Relaxed point defects in SrLiGaAl2N4 (P-1)

Each is one defect in a periodic cell, named by the atoms that it adds and removes. Nearby atoms may have rearranged, and its site needn't be the most stable one. Unless it was free, the lattice is the bulk crystal's, which may come from another functional.

One Ga vacancy (Al24Ga11Li12N48Sr12, net moment 1 μB), relaxed in r2SCAN:
107
Lattice="-7.2717 -7.4067 0.0261 0.9218 -6.7226 9.6908 -1.3195 1.358 19.3301" pbc="T T T"
N -1.024 -1.407 1.404
Li -0.532 -1.192 3.512
Ga -2.874 -5.691 3.584
Al -2.793 -3.047 3.638
Al -5.444 -7.607 3.894
N -1.473 -2.44 4.84
N -3.521 -4.351 4.886
N -5.185 -7.504 5.751
Al -6.884 -6.581 5.831
Al -2.229 -3.722 6.103
Li -4.452 -5.592 6.227
Sr -6.592 -10.023 6.351
N -1.047 -5.015 6.838
N -2.122 -7.679 6.994
N -0.731 -0.102 6.995
N -4.139 -10.005 7.431
N -2.769 -2.507 7.39
N -1.286 -5.195 8.221
N -4.083 -5.328 8.259
Sr -5.554 -7.817 8.442
Al -2.66 -6.518 8.36
Li -2.55 -9.222 8.558
Li -1.147 -1.698 8.552
Al -3.571 -3.55 8.692
Al -5.097 -10.965 8.753
N -6.765 -10.062 8.931
Li -1.095 -3.849 9.771
N -2.934 -7.583 9.907
N -3.178 -3.189 10.496
N -4.558 -10.584 10.608
Al -6.381 -9.846 10.707
Sr -5.802 -13.003 10.94
Al -7.404 -6.958 10.885
Sr -4.436 -5.633 10.898
Ga -4.041 -8.786 11.034
Ga -2.633 -1.417 11.105
N -5.909 -8.059 11.154
Al -1.773 -7.413 11.387
N 0.037 -3.46 11.968
N -2.04 -5.893 12.414
N -3.025 -8.478 12.666
N -2.087 -1.251 12.963
Li -5.857 -7.698 13.141
Ga -0.563 -4.967 13.177
Sr -3.433 -3.634 13.221
Sr -4.877 -11.044 13.306
Ga -6.465 -5.008 13.262
Al -0.596 -2.319 13.318
Al -3.147 -6.832 13.585
N -6.221 -13.379 13.651
N -4.852 -5.991 13.678
N -6.512 -9.036 14.474
N -1.169 -3.707 14.569
N -2.862 -6.834 15.42
N -1.512 0.613 15.427
Al -4.561 -5.886 15.544
Al -7.111 -10.452 15.735
Ga -1.225 -7.789 15.799
Sr -2.876 -1.769 15.806
Sr -4.285 -9.117 15.891
Ga -7.147 -7.775 15.852
Li -2.037 -4.933 15.918
N -5.634 -11.531 16.092
N -4.25 -4.136 16.105
N -5.658 -6.862 16.707
N -7.68 -9.271 17.085
Ga -5.067 -11.387 17.947
Ga -3.66 -3.995 17.942
N -1.708 -4.609 17.955
Sr -1.882 0.538 18.126
Sr -3.153 -7.14 18.17
Al -6.119 -5.793 18.212
Al -0.288 -5.767 18.178
Li -6.174 -8.518 18.304
Al -1.281 -2.819 18.37
N -4.507 -9.604 18.517
N -3.125 -2.198 18.487
N -6.064 -12.494 19.136
N -4.585 -5.156 19.152
N -6.608 -7.005 19.648
N -0.732 -6.965 19.636
N -0.902 -2.5 20.205
Al -4.113 -9.268 20.343
Al -2.735 -1.867 20.29
Li -6.487 -10.942 20.426
Li -5.124 -3.556 20.411
Al -5.104 -6.334 20.584
Sr -2.227 -4.997 20.578
Ga -7.624 -8.12 20.787
N -3.672 -7.497 20.794
N -3.558 -2.866 21.63
N -4.987 -10.244 21.671
N -6.989 -12.697 22.103
N -5.636 -5.284 22.061
N -7.072 -8.005 22.635
Li -3.345 -7.215 22.818
Sr -1.128 -2.961 22.837
Al -5.591 -9.074 23.025
Al -0.855 -6.219 23.241
N -2.555 -5.263 23.354
N -4.245 -8.439 24.143
N -6.203 -10.478 24.303
Al -2.348 -5.313 25.207
Al -4.836 -9.815 25.44
Ga -4.926 -7.186 25.466
Li -6.918 -11.727 25.753
N -6.616 -11.406 27.72
